Relaxed point defects in Mg7Si8O24 (C2/m)

Each is one defect in a periodic cell, named by the atoms that it adds and removes. Nearby atoms may have rearranged, and its site needn't be the most stable one. Unless it was free, the lattice is the bulk crystal's, which may come from another functional.

Si in place of one O atom (Mg14O47Si17, charge -1, atomic moments summing to 1.2 μB), loosely relaxed in r2SCAN:
78
Lattice="9.611 0 -0.0463 4.8055 9.0602 -0.0232 -1.8295 0 10.3763" pbc="T T T"
Mg 0.131 0.001 0.034
O 8.171 6.711 0.038
O 3.365 2.349 0.059
O 1.077 1.606 1.117
O 10.506 4.598 1.129
O 5.883 7.456 1.095
Si 6.544 3.101 1.201
O 5.701 4.463 1.153
Si 11.349 5.96 1.179
Si 2.659 1.786 1.395
Si 7.465 7.274 1.373
O 8.149 3.171 1.482
O 3.343 5.89 1.506
O 8.458 -0.001 1.566
Si 4.129 0 1.866
O 5.766 2.361 2.478
O 10.572 6.698 2.457
Mg 9.193 1.531 2.56
O 2.915 2.816 2.649
Mg 4.231 4.464 2.584
Mg 9.037 4.597 2.561
O 7.719 6.244 2.626
Mg 4.388 7.53 2.584
O 5.407 0 3.409
O 0.367 0.001 3.604
O 10.054 3.216 3.631
O 5.249 5.845 3.655
Si 6.151 1.539 3.816
Si 10.957 7.522 3.793
Si 2.036 3.287 3.993
Si 6.842 5.774 3.971
O 7.715 1.483 4.088
O 7.54 4.349 4.101
O 2.735 4.71 4.124
O 12.521 7.578 4.064
O 5.36 2.103 5.091
O 10.166 6.959 5.069
Mg -0.917 0 5.217
O 2.368 2.283 5.227
Mg 8.674 3.16 5.183
Mg 3.868 5.901 5.206
O 7.174 6.778 5.205
O -0.006 1.62 6.202
O 9.639 4.636 6.232
O 4.799 7.442 6.179
O 4.833 4.426 6.256
Si 1.583 1.537 6.443
Si 5.658 3.054 6.403
Si 10.464 6.007 6.38
Si 6.388 7.524 6.421
O 2.098 0.001 6.554
O 7.261 3.149 6.67
O 2.456 5.912 6.694
O 7.464 0 6.814
O 4.923 2.382 7.719
Mg 3.449 4.407 7.72
Mg 8.254 4.654 7.696
O 9.728 6.677 7.697
Mg 8.26 1.549 7.762
O 1.986 2.389 7.787
O 6.791 6.674 7.765
Mg 3.455 7.512 7.786
O -0.525 0.001 8.745
O 9.237 3.217 8.773
O 4.431 5.844 8.798
O 4.842 0 8.883
Si 6.038 5.914 9.032
Si 10.147 7.532 9.034
Si 5.341 1.528 9.056
Si 1.232 3.147 9.054
O 2.041 4.524 9.13
O 6.847 4.537 9.107
O 11.728 7.438 9.332
O 6.922 1.623 9.355
O 4.476 2.211 10.246
O 9.282 6.85 10.224
Mg 7.801 3.223 10.32
Mg 2.996 5.838 10.344

Si in place of one O atom (Mg14O47Si17, charge -3, atomic moments summing to 0.8 μB), loosely relaxed in r2SCAN:
78
Lattice="9.611 0 -0.0463 4.8055 9.0602 -0.0232 -1.8295 0 10.3763" pbc="T T T"
Mg 4.954 9.059 0.042
O 3.242 2.581 0.118
O 8.048 6.481 0.092
O 0.936 1.716 1.106
O 5.659 4.438 1.128
O 10.466 4.618 1.106
O 5.741 7.342 1.084
Si 6.528 3.095 1.206
Si 11.334 5.962 1.183
Si 8.845 9.059 1.173
Si 2.541 1.732 1.315
Si 7.346 7.325 1.293
O 8.129 3.227 1.472
O 3.323 5.83 1.495
O 13.247 9.058 1.562
O 5.815 2.36 2.502
O 10.62 6.697 2.48
Mg 9.178 1.541 2.572
Mg 4.24 4.403 2.585
Mg 9.046 4.653 2.562
O 7.698 6.414 2.641
Mg 4.372 7.516 2.596
O 2.893 2.638 2.666
O 10.088 3.244 3.65
O 5.157 9.059 3.588
O 10.472 9.058 3.626
O 5.283 5.812 3.673
Si 6.212 1.524 3.849
Si 11.017 7.533 3.827
Si 2.073 3.208 3.993
Si 6.879 5.848 3.97
O 7.793 1.6 4.092
O 7.656 4.463 4.093
O 2.849 4.594 4.114
O 12.598 7.458 4.069
O 5.368 2.207 5.042
O 10.173 6.849 5.019
Mg 13.439 9.059 5.143
Mg 8.684 3.162 5.183
Mg 3.878 5.895 5.205
O 7.169 6.815 5.249
O 2.363 2.245 5.275
O -0.006 1.606 6.233
O 4.799 7.451 6.209
O 4.829 4.445 6.307
O 9.635 4.611 6.285
Si 5.652 3.065 6.396
Si 10.458 5.992 6.374
Si 1.57 1.529 6.502
Si 6.376 7.529 6.477
O 7.249 3.17 6.635
O 6.906 9.059 6.62
O 2.445 5.888 6.659
O 12.186 9.058 6.652
O 4.909 2.341 7.68
Mg 3.388 4.452 7.695
Mg 8.194 4.607 7.671
O 9.715 6.716 7.658
Mg 8.256 1.37 7.774
O 1.957 2.411 7.835
O 6.762 6.645 7.809
Mg 3.451 7.688 7.797
O 9.169 3.237 8.75
O 4.364 5.821 8.773
O -0.412 -0.001 8.942
O 9.593 9.058 8.859
Si 5.321 1.517 9.032
Si 1.154 3.224 9.047
O 6.761 4.452 9.042
Si 5.96 5.834 9.023
Si 10.127 7.54 9.01
O 1.953 4.607 9.064
O 6.897 1.586 9.337
O 11.703 7.471 9.313
O 4.481 2.232 10.223
O 9.288 6.825 10.201
Mg 7.751 3.214 10.309
Mg 2.945 5.843 10.333

Si in place of one O atom (Mg14O47Si17, charge -5, atomic moments summing to 0.3 μB), loosely relaxed in r2SCAN:
78
Lattice="9.611 0 -0.0463 4.8055 9.0602 -0.0232 -1.8295 0 10.3763" pbc="T T T"
Mg 4.915 9.059 0.027
O 3.198 2.765 0.24
O 8.002 6.288 0.22
Si 4.029 0.005 1.021
O 0.944 1.711 1.098
O 5.635 4.419 1.125
O 10.443 4.637 1.103
O 5.747 7.346 1.075
Si 6.525 3.087 1.187
Si 11.33 5.97 1.164
Si 2.566 1.671 1.313
Si 7.37 7.384 1.291
O 8.116 3.251 1.436
O 13.178 9.059 1.418
O 3.311 5.806 1.459
O 5.835 2.338 2.48
Mg 9.02 4.66 2.535
O 10.64 6.72 2.456
Mg 9.221 1.354 2.573
Mg 4.215 4.398 2.559
Mg 4.415 7.703 2.596
O 2.889 2.56 2.718
O 7.693 6.497 2.697
O 10.1 3.26 3.661
O 5.295 5.797 3.685
O 10.535 9.059 3.699
Si 6.243 1.524 3.832
Si 11.048 7.534 3.809
O 5.249 9.058 3.762
Si 2.08 3.175 4.006
Si 6.885 5.882 3.984
O 7.819 1.629 4.084
O 7.674 4.492 4.087
O 2.868 4.565 4.109
O 12.624 7.428 4.062
O 5.382 2.245 5.002
O 10.187 6.813 4.979
Mg 8.698 3.163 5.153
Mg 3.892 5.894 5.176
Mg 3.889 9.059 5.183
O 7.161 6.758 5.343
O 2.355 2.298 5.363
O -0.019 1.643 6.284
O 4.829 4.449 6.312
O 9.637 4.607 6.288
O 4.786 7.414 6.261
Si 5.652 3.069 6.376
Si 10.458 5.989 6.352
Si 6.357 7.525 6.531
Si 1.552 1.532 6.553
O 7.249 3.174 6.614
O 2.444 5.885 6.637
O 12.165 9.059 6.585
O 6.886 9.059 6.665
O 4.902 2.323 7.642
O 9.707 6.734 7.619
Mg 8.221 1.357 7.744
Mg 3.394 4.468 7.693
Mg 8.202 4.589 7.67
Mg 3.415 7.7 7.767
O 1.944 2.366 7.921
O 6.748 6.693 7.901
O 9.176 3.249 8.766
O 4.371 5.805 8.79
O 9.6 9.059 8.827
O 4.311 9.058 8.865
Si 5.315 1.519 9.017
O 6.767 4.434 9.006
O 1.958 4.624 9.029
Si 10.12 7.538 8.994
Si 1.156 3.242 9.105
Si 5.962 5.814 9.083
O 6.888 1.623 9.282
O 11.693 7.433 9.258
O 4.467 2.267 10.176
O 9.273 6.79 10.153
Mg 7.761 3.196 10.327
Mg 2.955 5.861 10.35

O in place of one Mg atom (Mg13O49Si16, charge -2), loosely relaxed in r2SCAN:
78
Lattice="9.611 0 -0.0463 4.8055 9.0602 -0.0232 -1.8295 0 10.3763" pbc="T T T"
O 3.333 2.225 0.042
Mg 9.614 3.319 0.028
O 8.087 6.79 0.131
O 0.93 1.63 0.948
O 5.696 7.49 0.903
O 10.855 4.474 0.952
O 5.734 4.439 1.119
Si 6.543 3.05 1.172
Si 11.4 5.923 1.176
Si 2.509 1.558 1.263
Si 7.266 7.55 1.305
O 2.993 0.018 1.368
O 8.123 3.084 1.362
O 3.42 5.906 1.48
O 8.595 0.09 1.958
O 10.715 6.73 2.429
Mg 9.176 1.928 2.524
O 5.802 2.306 2.462
Mg 4.32 7.347 2.522
O 2.947 2.345 2.624
Mg 4.382 4.411 2.57
O 7.525 6.893 2.745
O 0.086 0.075 3.12
O 5.254 6.022 3.592
O 10.248 3.041 3.705
O 10.545 9.058 3.651
Si 6.224 1.535 3.839
O 8.112 4.704 3.836
Si 11.029 7.522 3.793
Si 2.213 3.051 3.937
Si 6.881 5.922 3.908
O 3.021 4.435 4.014
O 12.61 7.482 4.148
O 7.805 1.647 4.16
O 6.709 4.232 4.269
Mg -0.886 0.029 5.146
O 5.405 2.119 5.115
Mg 8.814 3.258 5.082
Mg 3.906 5.841 5.13
O 10.232 6.872 5.052
O 2.533 2.183 5.296
O 7.197 6.686 5.335
O 0.052 1.597 6.167
O 4.81 7.455 6.157
Si 5.711 3.139 6.344
O 4.854 4.492 6.285
O 9.676 4.579 6.295
Si 10.484 5.952 6.357
Si 1.638 1.517 6.463
Si 6.391 7.494 6.473
O 6.914 9.028 6.58
O 7.309 3.225 6.678
O 2.478 5.833 6.682
O 7.725 0.006 7.155
Mg 8.264 1.814 7.731
O 4.938 2.455 7.68
Mg 3.487 4.263 7.739
Mg 8.283 4.741 7.735
O 9.723 6.649 7.669
O 1.998 2.373 7.815
Mg 3.455 7.25 7.755
O 6.758 6.746 7.878
O -0.807 0.002 8.339
O 4.829 0.008 8.786
O 9.251 3.219 8.756
O 4.438 5.817 8.825
Si 5.297 1.553 9
Si 10.106 7.531 9.003
Si 1.234 3.123 9.102
Si 6.038 5.953 9.143
O 2.071 4.483 9.154
O 6.883 4.601 9.156
O 6.878 1.621 9.316
O 11.694 7.456 9.286
O 4.399 2.191 10.183
O 9.297 6.892 10.236
Mg 7.784 0.043 10.325
Mg 2.985 5.816 10.349

O in place of one Mg atom (Mg13O49Si16, charge -4), loosely relaxed in r2SCAN:
78
Lattice="9.611 0 -0.0463 4.8055 9.0602 -0.0232 -1.8295 0 10.3763" pbc="T T T"
Mg 4.783 5.874 -0.02
O 3.389 2.286 0.081
O 8.065 6.736 0.28
O 0.957 1.696 0.908
O 8.206 0.479 1.126
Si 6.558 3.134 1.103
O 5.63 4.454 1.109
O 10.599 4.604 1.107
O 5.654 7.49 1.062
Si 11.376 5.99 1.244
Si 2.488 1.603 1.25
O 8.107 3.451 1.256
O 2.99 0.066 1.429
Si 7.238 7.61 1.37
O 3.371 5.861 1.563
O 13.036 8.923 2.332
O 5.877 2.338 2.396
Mg 9.212 4.381 2.514
O 10.621 6.733 2.51
O 2.907 2.449 2.61
Mg 4.389 4.269 2.618
Mg 4.42 7.245 2.677
O 7.55 7.014 2.851
O 4.862 9.035 3.346
O 5.754 0.037 3.719
O 5.384 5.789 3.715
Si 6.262 1.589 3.816
O 10.25 3.373 3.767
O 7.862 4.677 3.918
Si 11.019 7.549 3.884
Si 2.196 3.116 3.966
Si 6.983 6 4.001
O 3.09 4.436 4.091
O 7.77 1.746 4.22
O 12.586 7.327 4.151
O 5.341 2.403 4.901
Mg 8.571 0.087 5.078
Mg 8.749 3.221 5.109
O 10.155 6.881 5.08
Mg 3.909 5.845 5.24
O 2.457 2.154 5.252
O 7.181 6.688 5.469
O 0.033 1.626 6.2
O 4.796 7.476 6.186
Si 5.656 3.117 6.337
O 9.653 4.608 6.313
O 4.835 4.5 6.402
Si 10.452 5.992 6.41
Si 1.605 1.535 6.48
O 2.121 0.006 6.61
O 7.337 0.024 6.601
O 7.25 3.26 6.605
Si 6.349 7.556 6.574
O 2.443 5.881 6.715
O 4.918 2.276 7.545
Mg 8.264 1.385 7.682
Mg 8.265 4.59 7.719
O 9.687 6.671 7.722
Mg 3.407 7.726 7.722
O 2.009 2.414 7.807
Mg 3.436 4.488 7.804
O 6.704 6.901 8.01
O 9.245 3.201 8.786
O 4.362 9.059 8.79
O 4.783 0.009 8.877
Si 5.319 1.538 8.942
O 4.433 5.83 8.922
Si 10.118 7.555 9.037
Si 1.228 3.114 9.1
O 6.917 4.675 9.144
O 6.893 1.657 9.2
O 2.001 4.519 9.179
Si 6.022 6.005 9.206
O 11.701 7.464 9.276
O 4.467 2.322 10.084
Mg -1.665 0.099 10.31
Mg 7.776 3.199 10.311
O 9.323 6.902 10.29

O in place of one Mg atom (Mg13O49Si16, charge -3, atomic moments summing to 0.8 μB), loosely relaxed in r2SCAN:
78
Lattice="9.611 0 -0.0463 4.8055 9.0602 -0.0232 -1.8295 0 10.3763" pbc="T T T"
Mg 4.778 5.863 -0.005
O 3.394 2.262 0.051
O 8.054 6.735 0.258
O 0.973 1.661 0.838
O 5.657 7.501 1.037
O 8.182 0.489 1.138
Si 6.566 3.134 1.115
O 5.628 4.448 1.117
O 10.605 4.601 1.101
Si 2.495 1.594 1.233
Si 11.376 5.989 1.246
O 8.111 3.469 1.261
O 2.997 0.055 1.412
Si 7.241 7.601 1.365
O 3.371 5.871 1.567
O 5.907 2.332 2.413
O 13.035 8.943 2.36
Mg 9.207 4.422 2.514
O 10.625 6.713 2.53
O 2.897 2.453 2.587
Mg 4.378 4.281 2.613
Mg 4.414 7.255 2.664
O 7.558 6.982 2.833
O 0.027 0.006 3.318
O 5.731 0.03 3.748
O 10.234 3.363 3.745
O 5.374 5.809 3.713
Si 6.255 1.577 3.83
Si 2.182 3.117 3.943
O 7.839 4.654 3.93
Si 11.016 7.547 3.888
Si 6.977 5.989 3.997
O 3.071 4.443 4.077
O 12.584 7.363 4.194
O 7.746 1.683 4.316
O 5.341 2.404 4.915
Mg 8.65 0.07 5.1
Mg 8.752 3.217 5.092
O 10.174 6.897 5.111
O 2.459 2.155 5.227
Mg 3.913 5.834 5.227
O 7.196 6.697 5.455
O 0.043 1.628 6.202
O 4.809 7.481 6.177
Si 5.66 3.127 6.342
O 9.659 4.6 6.31
O 4.855 4.517 6.403
Si 10.46 5.978 6.421
Si 1.622 1.549 6.465
O 2.124 0.017 6.618
O 7.26 3.233 6.631
Si 6.367 7.562 6.559
O 2.456 5.878 6.733
O 7.454 0.006 6.779
O 4.908 2.292 7.553
Mg 8.26 1.578 7.686
Mg 8.269 4.634 7.717
O 9.693 6.655 7.736
O 2.02 2.444 7.787
Mg 3.444 4.417 7.804
Mg 3.436 7.517 7.754
O 6.7 6.907 8.002
O -0.55 0.012 8.673
O 9.246 3.196 8.764
O 4.795 0.011 8.864
O 4.418 5.864 8.889
Si 5.307 1.548 8.954
Si 1.232 3.124 9.094
O 6.9 4.664 9.126
Si 10.112 7.552 9.05
O 6.885 1.671 9.2
O 2.001 4.527 9.183
Si 6.018 5.998 9.191
O 11.699 7.46 9.29
O 4.46 2.331 10.092
Mg -1.745 0.097 10.299
Mg 7.77 3.207 10.323
O 9.311 6.908 10.299

O in place of one Mg atom (Mg13O49Si16, charge -5, atomic moments summing to 0.9 μB), relaxed in r2SCAN:
78
Lattice="9.611 0 -0.0463 4.8055 9.0602 -0.0232 -1.8295 0 10.3763" pbc="T T T"
Mg 4.782 5.887 0.016
O 3.339 2.269 0.108
O 8.063 6.823 0.2
O 7.989 0.33 0.841
O 0.91 1.668 0.958
Si 6.548 3.116 1.087
O 5.616 4.429 1.149
O 10.569 4.631 1.117
O 5.657 7.524 1.091
Si 11.373 6.011 1.245
Si 2.451 1.594 1.298
O 8.097 3.452 1.257
Si 7.25 7.615 1.365
O 2.991 0.071 1.491
O 3.36 5.866 1.539
O 12.695 8.744 2.001
O 5.945 2.204 2.314
Mg 9.164 4.444 2.53
O 10.62 6.733 2.522
O 2.876 2.468 2.632
Mg 4.322 4.448 2.614
O 7.63 6.844 2.742
Mg 4.513 7.568 2.801
O 5.361 5.81 3.707
O 5.703 0.03 3.769
Si 6.312 1.543 3.768
O 10.222 3.407 3.766
Si 11.036 7.566 3.878
O 5.415 8.79 3.935
Si 2.166 3.142 3.981
O 7.796 4.638 3.957
Si 6.956 6.003 3.978
O 3.04 4.48 4.093
O 12.604 7.387 4.149
O 7.833 1.663 4.159
O 5.415 2.429 4.83
Mg 8.707 0.07 5.106
Mg 8.728 3.198 5.1
O 10.186 6.86 5.069
Mg 3.907 5.878 5.237
O 2.45 2.22 5.293
O 7.195 6.738 5.412
O 0.024 1.688 6.254
Si 5.661 3.109 6.29
O 9.633 4.611 6.32
O 4.778 7.383 6.308
O 4.82 4.476 6.382
Si 10.451 5.982 6.407
Si 1.597 1.547 6.492
Si 6.346 7.565 6.529
O 7.385 0.026 6.599
O 7.248 3.263 6.594
O 2.095 0.022 6.686
O 2.436 5.853 6.716
O 4.936 2.23 7.477
Mg 8.267 1.386 7.691
Mg 8.244 4.591 7.718
O 9.7 6.682 7.713
Mg 3.419 7.738 7.746
O 2.009 2.418 7.838
Mg 3.434 4.49 7.808
O 6.747 6.841 7.944
O 4.795 0.017 8.83
O 9.242 3.231 8.812
O -0.449 0.018 8.852
Si 5.325 1.55 8.906
O 4.437 5.819 8.937
Si 10.123 7.563 9.034
Si 1.224 3.116 9.128
O 6.896 1.699 9.176
O 2.013 4.512 9.212
O 6.908 4.672 9.158
Si 6.032 6.017 9.17
O 11.706 7.445 9.268
O 4.467 2.393 10.008
Mg -1.686 0.098 10.314
Mg 7.775 3.214 10.327
O 9.311 6.906 10.274

O in place of one Si atom (Mg14O49Si15, charge -2), loosely relaxed in r2SCAN:
78
Lattice="9.611 0 -0.0463 4.8055 9.0602 -0.0232 -1.8295 0 10.3763" pbc="T T T"
O 10.955 7.631 0.05
O 11.548 5.573 0.866
O 5.632 7.435 0.906
O 0.891 1.6 0.963
O 5.823 4.441 1.074
Si 2.476 1.501 1.245
Si 6.648 3.089 1.195
O 10.775 4.405 1.205
Si 7.213 7.517 1.21
O 8.253 3.231 1.471
O 3.443 5.562 1.482
O 7.709 9.034 1.476
O 8.558 0.005 1.956
O 5.865 2.42 2.521
O 7.573 6.609 2.494
Mg 4.062 7.192 2.512
Mg 9.166 1.783 2.552
O 2.901 2.383 2.556
Mg 4.394 4.194 2.566
Mg 9.336 4.858 2.604
O 4.85 8.991 3.11
O 10.195 6.383 3.262
O 10.165 3.175 3.62
O 5.262 5.814 3.576
O 5.701 0.022 3.678
Si 6.877 5.916 3.806
Si 6.224 1.527 3.857
Si 2.161 3.046 3.896
O 7.701 4.55 3.924
O 3.045 4.345 4.077
Si 10.85 7.525 4.081
O 7.808 1.618 4.16
O 12.498 7.431 4.161
O 5.442 2.225 5.104
Mg 8.712 3.32 5.116
Mg 3.827 5.817 5.127
O 7.141 6.858 5.118
Mg 13.459 9.026 5.086
O 2.397 2.033 5.154
O 10.333 7.409 5.65
O -0.012 1.638 6.137
O 4.754 7.418 6.119
O 9.579 4.773 6.199
O 4.885 4.551 6.257
Si 1.567 1.473 6.419
Si 5.702 3.192 6.382
Si 6.342 7.469 6.38
Si 10.439 6.078 6.566
O 6.814 8.998 6.621
O 7.302 3.288 6.673
O 2.44 5.782 6.761
O 7.74 0.021 7.148
Mg 8.273 1.827 7.708
O 1.974 2.352 7.733
O 4.934 2.594 7.74
Mg 3.513 4.31 7.733
O 6.761 6.587 7.694
Mg 8.297 4.852 7.774
Mg 3.382 7.265 7.783
O 9.661 6.479 7.987
O -0.781 0.01 8.332
O 4.982 0.095 8.463
O 9.278 3.249 8.749
O 4.43 5.821 8.783
Si 5.352 1.568 8.966
Si 1.267 3.058 9.065
Si 6.03 5.971 9.061
O 2.165 4.358 9.177
O 6.906 4.643 9.229
Si 10.002 7.656 9.152
O 6.937 1.678 9.291
O 11.641 7.456 9.316
O 1.46 2.081 10.349
O 4.569 2.11 10.284
Mg 7.846 3.26 10.314
Mg 2.929 5.772 10.333
O 6.204 6.968 10.309
Mg 12.527 9.04 10.298

O in place of one Si atom (Mg14O49Si15, charge -4, atomic moments summing to 1.7 μB), loosely relaxed in r2SCAN:
78
Lattice="9.611 0 -0.0463 4.8055 9.0602 -0.0232 -1.8295 0 10.3763" pbc="T T T"
O 3.326 2.197 0.077
O 8.021 6.823 0.104
O 11.736 5.32 0.636
O 0.898 1.645 1.031
O 5.595 7.409 1.004
O 5.803 4.472 1.099
Si 6.659 3.127 1.203
O 10.908 4.337 1.219
Si 2.477 1.524 1.276
Si 7.18 7.529 1.28
O 3.36 5.57 1.44
O 7.715 9.047 1.421
O 8.263 3.281 1.462
O 8.338 0.076 1.553
O 5.861 2.43 2.501
Mg 4.155 7.512 2.528
Mg 9.176 1.574 2.559
O 2.921 2.331 2.637
Mg 4.391 4.248 2.583
Mg 9.37 4.81 2.601
O 7.529 6.758 2.648
O 10.233 6.442 2.965
O 5.067 9.013 3.503
O 10.167 3.166 3.614
O 5.264 5.788 3.609
O 5.698 0.026 3.652
Si 6.228 1.53 3.839
Si 2.154 3.05 3.927
O 7.75 4.586 3.925
Si 6.87 5.925 3.875
Si 10.849 7.494 3.941
O 7.807 1.658 4.092
O 3.01 4.381 4.061
O 12.486 7.402 4.068
O 5.432 2.261 5.058
Mg 8.709 3.259 5.121
Mg 3.828 5.865 5.124
Mg 13.419 9.041 5.07
O 2.402 2.132 5.248
O 7.115 6.756 5.255
O 10.212 7.222 5.434
O -0.011 1.636 6.186
O 9.663 4.669 6.217
O 4.734 7.435 6.176
O 4.882 4.547 6.254
Si 5.706 3.182 6.372
Si 6.313 7.485 6.449
Si 1.558 1.476 6.46
Si 10.455 6.043 6.498
O 6.843 9.005 6.58
O 7.417 0.06 6.665
O 7.299 3.29 6.657
O 2.456 5.866 6.739
Mg 8.287 1.463 7.729
O 4.926 2.563 7.71
Mg 3.528 4.445 7.725
O 1.977 2.275 7.815
Mg 8.332 4.726 7.761
O 6.739 6.692 7.809
Mg 3.37 7.641 7.76
O 9.652 6.506 7.881
O 4.902 0.097 8.568
O 9.283 3.217 8.777
O 4.442 5.831 8.828
O 4.263 9.051 8.829
Si 5.348 1.584 8.969
Si 1.271 3.054 9.089
O 2.162 4.376 9.141
Si 6.036 5.979 9.121
Si 9.978 7.62 9.104
O 6.935 4.648 9.219
O 6.925 1.683 9.262
O 11.597 7.446 9.303
O 4.57 2.192 10.262
Mg 7.842 3.208 10.3
Mg 2.958 5.815 10.301
O 9 7.417 10.306
Mg 12.579 9.052 10.291

O in place of one Si atom (Mg14O49Si15, charge -6), loosely relaxed in r2SCAN:
78
Lattice="9.611 0 -0.0463 4.8055 9.0602 -0.0232 -1.8295 0 10.3763" pbc="T T T"
Mg 9.642 3.153 0.017
O 3.353 2.099 0.114
O 8.049 6.855 0.084
O 11.497 4.097 0.357
Si 11.514 5.666 0.806
O 0.913 1.614 1.095
O 5.861 4.621 1.061
O 5.677 7.445 1.059
Si 6.665 3.241 1.248
O 8.262 0.108 1.31
Si 2.492 1.485 1.342
Si 7.255 7.516 1.326
O 3.417 5.958 1.43
O 8.253 3.271 1.515
O 7.783 9.021 1.509
O 10.312 5.878 1.78
Mg 9.081 1.422 2.526
Mg 4.459 4.534 2.539
Mg 4.145 7.755 2.45
O 5.815 2.743 2.598
O 2.855 2.251 2.739
O 7.642 6.701 2.692
O 5.649 0.229 3.235
Mg 9.41 5.108 3.181
O 10.191 3.297 3.725
O 5.313 5.872 3.743
O 5.057 9.043 3.665
Si 6.168 1.611 3.791
Si 2.175 3.08 3.984
O 3.071 4.412 3.964
Si 6.897 6.034 3.999
O 11.177 7.673 4.04
O 7.752 1.733 4.102
O 12.559 7.486 4.088
O 7.718 4.667 4.166
O 10.138 6.154 4.698
O 5.341 2.168 5.09
Mg 8.617 0.069 5.151
Mg 8.65 3.203 5.218
Mg 3.855 5.818 5.199
O 7.182 6.976 5.297
O 2.399 2.285 5.396
O 4.78 7.407 6.249
O -0.019 1.676 6.258
Si 10.418 5.902 6.25
Si 5.578 3.03 6.437
O 4.739 4.396 6.362
O 9.537 4.578 6.534
Si 6.345 7.597 6.534
Si 1.541 1.633 6.629
O 2.4 5.753 6.619
O 7.404 0.043 6.669
O 7.166 3.202 6.681
O 2.016 0.07 6.788
O 9.83 7.039 7.291
Mg 8.293 1.357 7.798
O 4.859 2.327 7.756
Mg 3.29 4.336 7.77
Mg 8.131 4.472 7.829
O 6.776 6.676 7.839
Mg 3.458 7.713 7.753
O 1.915 2.53 7.934
O 9.13 3.013 8.717
O 4.416 5.821 8.801
Si 10.161 7.546 8.801
O 4.344 9.015 8.911
O 9.575 9.056 8.936
Si 5.301 1.52 9.129
Si 5.994 5.971 9.13
O 11.717 7.443 9.17
O 6.885 1.646 9.293
O 2.031 4.521 9.271
O 6.832 4.603 9.283
Si 1.023 3.246 9.402
O 9.375 6.535 9.797
O 4.523 2.286 10.327
Mg 3.014 5.934 10.306
Mg -1.801 0.016 10.364

O in place of one Si atom (Mg14O49Si15, charge -1, atomic moments summing to 0.9 μB), loosely relaxed in r2SCAN:
78
Lattice="9.611 0 -0.0463 4.8055 9.0602 -0.0232 -1.8295 0 10.3763" pbc="T T T"
O 11.038 7.386 0.125
O 11.734 5.366 0.603
O 5.629 7.423 0.922
O 0.895 1.638 0.97
O 5.79 4.462 1.107
Si 6.645 3.126 1.223
O 10.84 4.481 1.198
Si 7.216 7.521 1.21
Si 2.48 1.514 1.252
O 3.347 5.577 1.446
O 8.255 3.294 1.477
O 7.693 9.041 1.49
O 8.563 0.03 1.933
O 5.871 2.45 2.545
O 7.586 6.579 2.474
Mg 4.065 7.231 2.529
Mg 9.16 1.812 2.552
O 2.906 2.412 2.554
Mg 4.39 4.167 2.587
Mg 9.281 4.918 2.622
O 10.266 6.431 3.12
O 4.847 9.016 3.086
O 5.237 5.825 3.548
O 10.156 3.224 3.591
O 5.71 0.03 3.673
Si 6.853 5.93 3.799
Si 6.224 1.533 3.867
Si 2.148 3.075 3.891
O 7.682 4.571 3.947
Si 10.86 7.529 4.044
O 3.033 4.375 4.065
O 7.811 1.63 4.159
O 12.507 7.443 4.166
O 2.372 2.063 5.147
O 5.434 2.21 5.115
Mg 8.698 3.314 5.116
Mg 3.83 5.818 5.138
O 7.114 6.896 5.089
Mg 13.453 9.038 5.095
O 10.294 7.349 5.59
O -0.023 1.634 6.144
O 4.75 7.428 6.129
O 9.581 4.746 6.204
O 4.868 4.524 6.272
Si 1.561 1.488 6.418
Si 5.688 3.165 6.399
Si 6.342 7.489 6.375
Si 10.44 6.055 6.544
O 6.816 9.015 6.628
O 7.289 3.276 6.69
O 2.438 5.788 6.762
O 7.706 0.012 7.179
Mg 8.272 1.82 7.713
O 1.973 2.377 7.727
O 4.924 2.53 7.749
Mg 3.492 4.29 7.727
O 6.771 6.588 7.679
Mg 8.28 4.823 7.752
Mg 3.41 7.256 7.768
O 9.666 6.472 7.976
O -0.807 0.004 8.353
O 4.892 0.051 8.678
O 9.274 3.249 8.767
O 4.443 5.809 8.783
Si 5.334 1.565 9.019
Si 1.269 3.061 9.07
Si 6.043 5.984 9.052
O 2.167 4.365 9.193
O 6.931 4.668 9.247
Si 10.051 7.583 9.153
O 6.922 1.661 9.312
O 11.665 7.427 9.337
O 4.564 2.143 10.322
Mg 7.824 3.249 10.307
Mg 3.002 5.768 10.317
O 6.207 7.006 10.29
Mg 12.557 9.051 10.303
O 1.47 2.083 10.353
